Relaxed crystal structures

InGa3As4 (P-43m), relaxed in r2SCAN:
{"group": "P-43m", "cell": {"a": 5.779}, "sites": [["In", "1a", 0, 0, 0], ["Ga", "3c", 0, 0.5, 0.5], ["As", "4e", 0.2595, 0.2595, 0.2595]]}

ZnGa2GeAs4 (I-4), relaxed in r2SCAN:
{"group": "I-4", "cell": {"a": 5.659, "c": 11.312}, "sites": [["Ga", "2a", 0, 0, 0], ["Ge", "2b", 0, 0, 0.5], ["Ga", "2c", 0, 0.5, 0.25], ["Zn", "2d", 0, 0.5, 0.75], ["As", "8g", 0.2525, 0.2507, 0.1267]]}

Ga8SbAs7 (P-42m), relaxed in r2SCAN:
{"group": "P-42m", "cell": {"a": 5.728, "c": 11.446}, "sites": [["Sb", "1a", 0, 0, 0], ["As", "1b", 0.5, 0.5, 0.5], ["As", "1c", 0, 0, 0.5], ["As", "1d", 0.5, 0.5, 0], ["As", "4m", 0, 0.5, 0.2545], ["Ga", "4n", 0.2602, 0.2602, 0.1316], ["Ga", "4n", 0.2481, 0.2481, 0.6226]]}

TlGa15As16 (I-43m), relaxed in r2SCAN:
{"group": "I-43m", "cell": {"a": 11.402}, "sites": [["Tl", "2a", 0, 0, 0], ["Ga", "6b", 0, 0.5, 0.5], ["Ga", "24g", 0.2525, 0.2525, 0.0004], ["As", "8c", 0.1339, 0.1339, 0.1339], ["As", "24g", 0.3764, 0.3764, 0.1255]]}

TlGa12As13 (R3), relaxed in r2SCAN:
{"group": "R3", "cell": {"a": 14.553, "c": 9.888}, "sites": [["Tl", "3a", 0, 0, -0.0009], ["Ga", "9b", 0.0767, 0.31, -0.0024], ["Ga", "9b", 0.9234, 0.69, 0.0008], ["Ga", "9b", 0.1527, 0.6165, 0.0034], ["Ga", "9b", 0.6155, 0.4638, 0.9959], ["As", "3a", 0, 0, 0.2672], ["As", "9b", 0.0777, 0.3055, 0.2465], ["As", "9b", 0.9223, 0.692, 0.25], ["As", "9b", 0.1544, 0.6167, 0.2521], ["As", "9b", 0.611, 0.4702, 0.2428]]}
